Relaxed surfaces of YMg5Al9C10 (P1)

Miller indices refer to the conventional cell with roughly a = 5.9 Å, b = 9.0 Å, c = 5.9 Å, alpha = 90.0°, beta = 90.0°, gamma = 70.8°. A slab's termination, or an adsorbate's site, needn't be the most stable one. Unless it was free, the lattice is the bulk crystal's, which may come from another functional.

A (001) slab (18 Al, 20 C, 10 Mg and 2 Y atoms), relaxed in r2SCAN with the first 20 atoms held:
50
Lattice="5.9129 0 0 2.9192 8.5521 0 0 0 25.4158" pbc="T T F"
C 4.897 1.761 11.287
C 1.947 0.037 11.387
C 1.947 3.47 11.362
C 4.897 5.166 11.352
C 7.839 6.862 11.374
Al 3.907 3.475 11.842
Al 6.847 5.138 11.821
Al 3.916 0.039 11.868
Al 0.976 1.786 11.881
Al 3.918 6.844 11.856
Al 2.004 0.033 13.547
Al 7.811 6.809 13.535
Mg 4.872 1.808 13.584
Al 1.95 3.482 13.592
Al 4.879 5.18 13.582
C 6.827 5.144 14.036
C 3.886 6.892 14.007
C 6.836 8.472 14.043
C 1.078 1.742 14.051
C 3.854 3.589 14.089
Mg 4.901 1.788 7.445
Al 7.817 6.754 7.699
Al 4.966 8.543 7.692
Al 1.976 3.438 7.767
Al 4.863 5.158 7.753
C 6.83 5.097 8.147
C 3.894 6.862 8.126
C 1.109 1.706 8.184
C 6.855 8.439 8.177
C 3.882 3.538 8.265
Y 5.89 0.083 9.66
Mg 3.009 1.777 9.681
Mg 5.823 3.408 9.677
Mg 5.891 6.84 9.74
Mg 2.932 5.1 9.765
Y 5.888 0.037 15.594
Mg 2.905 1.824 15.601
Mg 5.865 3.527 15.598
Mg 2.931 5.133 15.597
Mg 5.892 6.851 15.59
C 1.917 0.059 17.345
C 4.886 1.768 17.282
C 1.944 3.493 17.281
C 4.898 5.178 17.272
C 7.826 6.901 17.295
Al 3.867 0.06 17.716
Al 0.96 1.818 17.714
Al 3.912 3.479 17.664
Al 6.864 5.188 17.669
Al 3.906 6.849 17.719
